Relaxed structures from a DFT study of BuSH adsorbed on hydroxylated anatase TiO2(001), with 4.7 terminal OH per nm²

They can include metastable forms and reference structures, such as a clean host or a free molecule. Learned potentials proposed many of the starting structures, and made any amorphous part.

A slab (C4H22O78STi36), relaxed in r2SCAN+rVV10 with the first 63 atoms held:
141
Lattice="11.3252 0 0 0 11.3252 0 0 0 33" pbc="T T F"
H 8.209 0.358 5
H 1.219 0.565 5.51
H 5.074 3.08 5.616
O 7.602 0.597 5.709
H 11.316 2.146 5.725
O 0.296 0.587 5.818
O 3.492 0.589 5.821
H 3.692 1.567 5.768
H 7.426 2.144 5.76
O 11.254 3.138 5.788
O 4.137 3.077 5.883
O 7.269 3.125 5.881
O 0.017 5.879 6.621
O 3.733 5.895 6.627
O 7.56 5.909 6.598
O 11.28 9.149 6.622
O 3.805 9.166 6.598
O 7.571 9.197 6.658
Ti 11.31 4.165 7.205
Ti 3.755 10.856 7.22
Ti 7.536 10.867 7.233
Ti 3.772 4.221 7.28
Ti 7.527 4.213 7.252
Ti 11.322 10.812 7.269
Ti -0.001 7.499 7.414
Ti 3.772 7.538 7.405
Ti 7.549 7.511 7.417
O 9.453 11.131 7.65
O 5.666 11.151 7.643
O 1.909 3.917 7.657
O 9.411 4.004 7.693
O 5.644 4.198 7.778
O 5.663 7.532 7.775
O 9.434 7.519 7.785
O 1.884 7.566 7.78
O 1.871 10.9 7.752
O 3.765 3.738 9.233
O 7.541 3.722 9.218
O 11.323 3.737 9.187
O 7.551 11.246 9.197
O 11.315 11.25 9.237
O 3.781 11.277 9.204
O 3.774 7.502 9.328
O 7.546 7.479 9.333
O 11.324 7.494 9.337
Ti 1.874 3.714 9.639
Ti 9.431 3.734 9.633
Ti 5.655 11.305 9.639
Ti 9.438 11.298 9.65
Ti 5.659 3.75 9.663
Ti 1.887 7.501 9.727
Ti 5.658 7.518 9.728
Ti 9.437 7.51 9.728
Ti 1.89 11.271 9.658
O 1.877 1.839 10.058
O 5.665 1.846 10.059
O 9.434 1.844 10.06
O 1.883 5.615 10.093
O 5.657 5.631 10.125
O 9.435 5.617 10.103
O 1.894 9.389 10.119
O 5.66 9.404 10.093
O 9.427 9.398 10.096
O 5.648 11.283 11.603
O 9.457 11.296 11.644
O 1.914 3.724 11.658
O 5.673 3.72 11.694
O 9.395 3.726 11.667
O 1.868 7.509 11.677
O 5.661 7.523 11.7
O 9.434 7.508 11.69
O 1.862 11.293 11.666
Ti 5.644 9.409 12.033
Ti 9.454 9.415 12.038
Ti 5.66 1.823 12.077
Ti 1.895 1.866 12.1
Ti 9.437 1.871 12.088
Ti 1.892 5.606 12.086
Ti 5.67 5.586 12.115
Ti 9.426 5.6 12.116
Ti 1.84 9.412 12.057
O 3.751 9.418 12.442
O 7.544 9.422 12.427
O 3.778 1.819 12.515
O 7.556 1.792 12.504
O 11.32 1.871 12.515
O 3.792 5.644 12.512
O 11.322 5.555 12.508
O 11.308 9.378 12.471
O 7.536 5.639 12.565
O 5.676 1.431 13.978
O 1.909 5.918 13.988
O 1.855 9.379 14.022
O 9.433 9.396 13.996
O 5.649 9.486 13.989
O 1.905 1.822 14.075
O 9.415 1.79 14.09
O 5.637 5.741 14.122
O 9.444 5.799 14.063
Ti 3.741 9.426 14.346
Ti 7.526 9.407 14.329
Ti 11.286 9.366 14.449
Ti 3.791 1.431 14.502
Ti 7.553 1.401 14.471
Ti 0.01 1.538 14.49
Ti 0.017 5.971 14.472
Ti 3.781 6.076 14.477
Ti 7.552 6.039 14.552
O 0.07 11.197 14.909
O 0.025 7.656 15.055
O 3.809 7.758 15.093
O 7.525 7.763 15.103
O 3.694 11.071 15.135
O 7.637 11.056 15.138
O 4.099 2.492 15.902
O 7.172 2.522 15.88
O 0.237 4.942 15.907
O 3.437 4.97 15.924
H 3.883 3.468 15.973
O 7.625 5.073 16.023
O 11.298 2.424 16.133
H 6.222 2.535 16.105
H 0.094 3.971 16.096
H 7.557 4.082 16.074
H 2.488 4.939 16.142
H 9.278 7.649 16.811
H 9.466 10.382 16.751
H 0.256 1.986 16.941
S 10.559 9.662 17.071
H 0.262 7.034 17.611
C 9.746 8.139 17.664
H 9.674 5.448 17.865
C 10.775 7.232 18.318
H 8.97 8.436 18.371
H 0.636 4.741 18.611
C 10.146 5.907 18.738
H 11.216 7.734 19.186
C 11.17 4.953 19.334
H 9.345 6.097 19.461
H 10.71 4.005 19.62
H 0.314 5.378 20.225

A slab (C4H22O78STi36), relaxed in r2SCAN+rVV10 with the first 63 atoms held:
141
Lattice="11.3252 0 0 0 11.3252 0 0 0 33" pbc="T T F"
H 8.209 0.358 5
H 1.219 0.565 5.51
H 5.074 3.08 5.616
O 7.602 0.597 5.709
H 11.316 2.146 5.725
O 0.296 0.587 5.818
O 3.492 0.589 5.821
H 3.692 1.567 5.768
H 7.426 2.144 5.76
O 11.254 3.138 5.788
O 4.137 3.077 5.883
O 7.269 3.125 5.881
O 0.017 5.879 6.621
O 3.733 5.895 6.627
O 7.56 5.909 6.598
O 11.28 9.149 6.622
O 3.805 9.166 6.598
O 7.571 9.197 6.658
Ti 11.31 4.165 7.205
Ti 3.755 10.856 7.22
Ti 7.536 10.867 7.233
Ti 3.772 4.221 7.28
Ti 7.527 4.213 7.252
Ti 11.322 10.812 7.269
Ti -0.001 7.499 7.414
Ti 3.772 7.538 7.405
Ti 7.549 7.511 7.417
O 9.453 11.131 7.65
O 5.666 11.151 7.643
O 1.909 3.917 7.657
O 9.411 4.004 7.693
O 5.644 4.198 7.778
O 5.663 7.532 7.775
O 9.434 7.519 7.785
O 1.884 7.566 7.78
O 1.871 10.9 7.752
O 3.765 3.738 9.233
O 7.541 3.722 9.218
O 11.323 3.737 9.187
O 7.551 11.246 9.197
O 11.315 11.25 9.237
O 3.781 11.277 9.204
O 3.774 7.502 9.328
O 7.546 7.479 9.333
O 11.324 7.494 9.337
Ti 1.874 3.714 9.639
Ti 9.431 3.734 9.633
Ti 5.655 11.305 9.639
Ti 9.438 11.298 9.65
Ti 5.659 3.75 9.663
Ti 1.887 7.501 9.727
Ti 5.658 7.518 9.728
Ti 9.437 7.51 9.728
Ti 1.89 11.271 9.658
O 1.877 1.839 10.058
O 5.665 1.846 10.059
O 9.434 1.844 10.06
O 1.883 5.615 10.093
O 5.657 5.631 10.125
O 9.435 5.617 10.103
O 1.894 9.389 10.119
O 5.66 9.404 10.093
O 9.427 9.398 10.096
O 5.652 11.297 11.627
O 9.424 11.285 11.619
O 1.882 3.722 11.671
O 5.658 3.725 11.692
O 9.43 3.72 11.683
O 1.878 7.513 11.667
O 5.657 7.517 11.695
O 9.436 7.505 11.693
O 1.893 11.294 11.657
Ti 1.88 9.414 12.038
Ti 5.654 9.416 12.029
Ti 9.431 9.406 12.028
Ti 5.66 1.846 12.108
Ti 9.425 1.844 12.081
Ti 1.889 1.863 12.103
Ti 1.88 5.615 12.094
Ti 5.66 5.596 12.123
Ti 9.439 5.588 12.128
O 3.768 9.405 12.429
O 7.543 9.397 12.422
O 11.317 9.401 12.43
O 7.545 1.825 12.518
O 11.323 1.807 12.517
O -0.001 5.592 12.544
O 3.772 5.614 12.529
O 3.767 1.83 12.56
O 7.542 5.614 12.575
O 9.43 1.524 14.008
O 1.894 6.065 13.984
O 1.88 9.403 13.99
O 5.657 9.456 13.975
O 9.427 9.456 13.98
O 5.683 1.606 14.062
O 1.858 1.733 14.098
O 5.626 5.815 14.104
O 9.456 5.826 14.082
Ti 3.766 9.431 14.346
Ti 7.543 9.388 14.34
Ti 11.316 9.41 14.35
Ti 0 1.414 14.481
Ti 3.775 1.45 14.542
Ti 7.561 1.369 14.504
Ti 7.552 6.038 14.545
Ti 0.014 6.093 14.516
Ti 3.765 6.112 14.484
O 3.808 7.788 15.129
O 7.544 7.76 15.114
O 11.283 7.79 15.149
O 0.019 11.073 15.122
O 3.74 11.073 15.133
O 7.526 11.039 15.158
O 11.005 2.547 15.908
O 0.31 5.033 15.912
O 3.401 4.997 15.906
O 7.755 2.426 15.984
O 3.861 2.467 15.985
H 3.755 3.461 16.016
H 7.639 4.016 16.018
H 0.098 4.057 15.979
O 7.559 5.007 15.967
H 10.083 2.545 16.212
H 2.457 5.008 16.154
H 5.744 9.131 16.713
H 5.452 0.279 16.851
H 7.317 2.172 16.854
H 6.106 6.925 17.783
C 5.751 9.066 17.808
C 5.495 0.227 17.937
H 7.569 7.889 17.928
H 7.359 10.482 18.033
H 5.276 2.598 18.058
H 4.7 8.972 18.107
C 6.523 7.827 18.235
H 4.474 0.157 18.315
C 6.325 10.36 18.377
S 6.22 1.784 18.565
H 6.496 7.705 19.32
H 6.357 10.305 19.47

A slab (C4H22O78STi36), relaxed in r2SCAN+rVV10 with the first 63 atoms held:
141
Lattice="11.3252 0 0 0 11.3252 0 0 0 33" pbc="T T F"
H 8.209 0.358 5
H 1.219 0.565 5.51
H 5.074 3.08 5.616
O 7.602 0.597 5.709
H 11.316 2.146 5.725
O 0.296 0.587 5.818
O 3.492 0.589 5.821
H 3.692 1.567 5.768
H 7.426 2.144 5.76
O 11.254 3.138 5.788
O 4.137 3.077 5.883
O 7.269 3.125 5.881
O 0.017 5.879 6.621
O 3.733 5.895 6.627
O 7.56 5.909 6.598
O 11.28 9.149 6.622
O 3.805 9.166 6.598
O 7.571 9.197 6.658
Ti 11.31 4.165 7.205
Ti 3.755 10.856 7.22
Ti 7.536 10.867 7.233
Ti 3.772 4.221 7.28
Ti 7.527 4.213 7.252
Ti 11.322 10.812 7.269
Ti -0.001 7.499 7.414
Ti 3.772 7.538 7.405
Ti 7.549 7.511 7.417
O 9.453 11.131 7.65
O 5.666 11.151 7.643
O 1.909 3.917 7.657
O 9.411 4.004 7.693
O 5.644 4.198 7.778
O 5.663 7.532 7.775
O 9.434 7.519 7.785
O 1.884 7.566 7.78
O 1.871 10.9 7.752
O 3.765 3.738 9.233
O 7.541 3.722 9.218
O 11.323 3.737 9.187
O 7.551 11.246 9.197
O 11.315 11.25 9.237
O 3.781 11.277 9.204
O 3.774 7.502 9.328
O 7.546 7.479 9.333
O 11.324 7.494 9.337
Ti 1.874 3.714 9.639
Ti 9.431 3.734 9.633
Ti 5.655 11.305 9.639
Ti 9.438 11.298 9.65
Ti 5.659 3.75 9.663
Ti 1.887 7.501 9.727
Ti 5.658 7.518 9.728
Ti 9.437 7.51 9.728
Ti 1.89 11.271 9.658
O 1.877 1.839 10.058
O 5.665 1.846 10.059
O 9.434 1.844 10.06
O 1.883 5.615 10.093
O 5.657 5.631 10.125
O 9.435 5.617 10.103
O 1.894 9.389 10.119
O 5.66 9.404 10.093
O 9.427 9.398 10.096
O 5.652 11.287 11.607
O 9.443 11.296 11.637
O 1.87 3.721 11.673
O 5.673 3.722 11.693
O 9.427 3.725 11.679
O 1.885 7.511 11.672
O 5.662 7.517 11.699
O 9.432 7.51 11.687
O 1.881 11.292 11.655
Ti 1.884 9.411 12.039
Ti 5.663 9.41 12.029
Ti 9.434 9.415 12.029
Ti 5.66 1.83 12.082
Ti 1.877 1.856 12.11
Ti 9.435 1.866 12.097
Ti 1.875 5.607 12.095
Ti 5.672 5.587 12.123
Ti 9.432 5.602 12.125
O 3.773 9.412 12.431
O 7.548 9.41 12.424
O 11.323 9.386 12.43
O 3.766 1.845 12.527
O 7.555 1.812 12.514
O 3.777 5.614 12.525
O 11.319 5.599 12.539
O 11.312 1.821 12.552
O 7.542 5.622 12.574
O 5.668 1.45 13.982
O 1.892 6.018 13.992
O 1.885 9.415 13.995
O 9.436 9.432 13.979
O 5.662 9.473 13.978
O 1.886 1.671 14.081
O 9.414 1.702 14.096
O 5.633 5.771 14.115
O 9.45 5.874 14.067
Ti 3.777 9.422 14.344
Ti 7.548 9.404 14.348
Ti 11.321 9.403 14.349
Ti 3.785 1.413 14.496
Ti 7.544 1.389 14.487
Ti 11.312 1.429 14.536
Ti 0.006 6.09 14.511
Ti 3.772 6.083 14.469
Ti 7.557 6.055 14.561
O 3.816 7.762 15.093
O 7.524 7.775 15.126
O 0.006 11.078 15.126
O 3.737 11.061 15.145
O 7.582 11.053 15.145
O 11.311 7.793 15.154
O 4.04 2.479 15.914
O 7.189 2.511 15.9
H 3.848 3.465 15.945
O 0.217 5.014 15.897
O 3.415 4.957 15.899
O 11.315 2.469 16.026
H 0.056 4.029 15.994
O 7.616 5.058 16.002
H 7.56 4.067 16.064
H 2.474 4.962 16.146
H 6.251 2.514 16.163
H 0.462 2.202 16.865
H 5.659 9.739 17.064
H 1.763 11.135 17.112
H 3.199 9.192 17.164
H 5.382 8.091 17.645
H 4.143 0.233 17.67
H 2.753 2.258 17.743
C 5.231 9.146 17.879
C 2.071 0.022 18.138
C 3.757 9.479 18.064
C 3.524 10.961 18.347
S 1.742 1.783 18.499
H 5.803 9.379 18.781
H 1.407 10.795 18.807
H 3.331 8.876 18.872
H 3.837 11.208 19.366

A slab (C4H22O78STi36), relaxed in r2SCAN+rVV10 with the first 63 atoms held:
141
Lattice="11.3252 0 0 0 11.3252 0 0 0 33" pbc="T T F"
H 8.209 0.358 5
H 1.219 0.565 5.51
H 5.074 3.08 5.616
O 7.602 0.597 5.709
H 11.316 2.146 5.725
O 0.296 0.587 5.818
O 3.492 0.589 5.821
H 3.692 1.567 5.768
H 7.426 2.144 5.76
O 11.254 3.138 5.788
O 4.137 3.077 5.883
O 7.269 3.125 5.881
O 0.017 5.879 6.621
O 3.733 5.895 6.627
O 7.56 5.909 6.598
O 11.28 9.149 6.622
O 3.805 9.166 6.598
O 7.571 9.197 6.658
Ti 11.31 4.165 7.205
Ti 3.755 10.856 7.22
Ti 7.536 10.867 7.233
Ti 3.772 4.221 7.28
Ti 7.527 4.213 7.252
Ti 11.322 10.812 7.269
Ti -0.001 7.499 7.414
Ti 3.772 7.538 7.405
Ti 7.549 7.511 7.417
O 9.453 11.131 7.65
O 5.666 11.151 7.643
O 1.909 3.917 7.657
O 9.411 4.004 7.693
O 5.644 4.198 7.778
O 5.663 7.532 7.775
O 9.434 7.519 7.785
O 1.884 7.566 7.78
O 1.871 10.9 7.752
O 3.765 3.738 9.233
O 7.541 3.722 9.218
O 11.323 3.737 9.187
O 7.551 11.246 9.197
O 11.315 11.25 9.237
O 3.781 11.277 9.204
O 3.774 7.502 9.328
O 7.546 7.479 9.333
O 11.324 7.494 9.337
Ti 1.874 3.714 9.639
Ti 9.431 3.734 9.633
Ti 5.655 11.305 9.639
Ti 9.438 11.298 9.65
Ti 5.659 3.75 9.663
Ti 1.887 7.501 9.727
Ti 5.658 7.518 9.728
Ti 9.437 7.51 9.728
Ti 1.89 11.271 9.658
O 1.877 1.839 10.058
O 5.665 1.846 10.059
O 9.434 1.844 10.06
O 1.883 5.615 10.093
O 5.657 5.631 10.125
O 9.435 5.617 10.103
O 1.894 9.389 10.119
O 5.66 9.404 10.093
O 9.427 9.398 10.096
O 5.634 11.285 11.609
O 9.454 11.295 11.64
O 1.901 3.721 11.661
O 5.663 3.721 11.694
O 9.386 3.722 11.662
O 1.873 7.511 11.675
O 5.658 7.522 11.698
O 9.451 7.506 11.697
O 1.877 11.296 11.662
Ti 1.864 9.413 12.047
Ti 5.661 9.41 12.034
Ti 9.475 9.412 12.047
Ti 5.641 1.829 12.079
Ti 1.883 1.866 12.096
Ti 9.414 1.864 12.082
Ti 1.884 5.61 12.088
Ti 5.665 5.591 12.118
Ti 9.424 5.59 12.117
O 3.768 9.412 12.444
O 7.559 9.416 12.424
O 3.754 1.825 12.534
O 7.535 1.778 12.485
O 11.308 1.852 12.509
O 3.782 5.635 12.518
O 11.319 5.551 12.507
O 0.009 9.4 12.466
O 7.532 5.647 12.559
O 5.662 1.492 13.992
O 1.895 5.965 13.985
O 1.879 9.4 14.01
O 9.454 9.42 13.998
O 5.668 9.468 13.989
O 1.869 1.805 14.102
O 9.388 1.804 14.072
O 9.438 5.709 14.071
O 5.632 5.752 14.119
Ti 7.57 9.402 14.325
Ti 0.028 9.399 14.444
Ti 3.784 9.429 14.351
Ti 3.776 1.442 14.521
Ti 7.538 1.4 14.459
Ti 11.315 1.539 14.471
Ti 0.001 5.98 14.476
Ti 3.772 6.083 14.477
Ti 7.554 6.027 14.553
O 11.236 11.197 14.945
O 11.217 7.666 15.001
O 7.555 7.75 15.089
O 3.804 7.765 15.103
O 3.713 11.076 15.135
O 7.607 11.064 15.109
O 4.049 2.487 15.932
O 7.239 2.499 15.919
O 3.413 4.977 15.915
H 3.852 3.467 15.997
O 0.3 5.032 15.97
O 7.588 5.067 16.033
O 11.169 2.515 16.062
H 0.145 4.05 16.082
H 7.534 4.076 16.072
H 2.465 4.962 16.143
H 6.31 2.479 16.208
H 10.348 2.42 16.558
H 9.471 8.437 16.861
S 0.916 9.429 17.04
H 0.273 7.221 17.466
H 0.298 10.514 17.539
H 7.148 7.544 17.626
C 11.304 8.157 17.945
C 9.798 8.343 17.901
H 9.28 6.262 17.968
H 9.528 9.276 18.41
C 9.07 7.167 18.547
C 7.566 7.39 18.622
H 0.353 8.145 18.97
H 7.061 6.528 19.059
H 7.328 8.266 19.231
H 9.472 7 19.553
